Relaxed surfaces of LaRhPdGe2 (I-4m2)

Miller indices refer to the conventional cell with roughly a = 4.3 Å, c = 10.3 Å. A slab's termination, or an adsorbate's site, needn't be the most stable one. Unless it was free, the lattice is the bulk crystal's, which may come from another functional.

A (001) slab (4 Ge, 2 La, 2 Pd and 2 Rh atoms, net moment 0.5 μB), relaxed in r2SCAN with the first 6 atoms held:
10
Lattice="4.281 0 0 0 4.281 0 0 0 24.7427" pbc="T T F"
La 0 0 6.88
Ge 2.141 2.141 7.784
Pd 2.141 0 9.172
Rh 0 2.141 9.172
Ge 0 0 10.469
La 2.141 2.141 11.774
Ge 0 0 13.127
Rh 2.141 0 14.404
Pd 0 2.141 14.403
Ge 2.141 2.141 15.589

A (001) slab (4 Ge, 2 La, 2 Pd and 2 Rh atoms, net moment 0.5 μB), relaxed in r2SCAN with the first 6 atoms held:
10
Lattice="4.281 0 0 0 4.281 0 0 0 24.7427" pbc="T T F"
Ge 2.141 2.141 6.684
Rh 2.141 0 7.871
Pd 0 2.141 7.867
Ge 0 0 9.164
La 2.141 2.141 10.469
Ge 0 0 11.774
Pd 2.141 0 13.081
Rh 0 2.141 13.164
Ge 2.141 2.141 14.501
La 0 0 15.393

A (001) slab with CO added as an adsorbate (1 C, 8 Ge, 4 La, 1 O, 4 Pd and 4 Rh atoms), relaxed in r2SCAN with the first 12 atoms held:
22
Lattice="4.281 4.281 0 -4.281 4.281 0 0 0 24.7427" pbc="T T F"
Ge -2.141 2.141 6.684
Ge 2.141 2.141 6.684
Pd 0 2.141 7.867
Rh -2.141 4.281 7.871
Rh 2.141 4.281 7.871
Pd 0 6.422 7.867
Ge 0 0 9.164
Ge 0 4.281 9.164
La -2.141 2.141 10.469
La 2.141 2.141 10.469
Ge 0 0 11.774
Ge 0 4.281 11.774
Pd 2.142 4.403 13.002
Rh 0.086 6.42 13.044
Rh -0.031 2.143 13.125
Pd -2.148 4.229 13.112
Ge -2.064 6.454 14.175
Ge 2.108 6.439 14.588
La 0.09 4.117 15.61
La 4.081 4.251 15.686
C 2.188 2.641 16.229
O 1.058 2.092 16.7

A (001) slab (8 Ge, 4 La, 4 Pd and 4 Rh atoms), relaxed in r2SCAN with the first 12 atoms held:
20
Lattice="4.281 4.281 0 -4.281 4.281 0 0 0 24.7427" pbc="T T F"
Ge -2.141 2.141 6.684
Ge 2.141 2.141 6.684
Pd 0 2.141 7.867
Rh -2.141 4.281 7.871
Rh 2.141 4.281 7.871
Pd 0 6.422 7.867
Ge 0 0 9.164
Ge 0 4.281 9.164
La -2.141 2.141 10.469
La 2.141 2.141 10.469
Ge 0 0 11.774
Ge 0 4.281 11.774
Pd -2.14 4.281 13.076
Pd 2.141 4.28 13.077
Rh -0.001 2.142 13.163
Rh 0.002 6.423 13.16
Ge -2.138 6.421 14.489
Ge 2.14 6.421 14.49
La 0.001 0.001 15.385
La 0.002 4.277 15.388
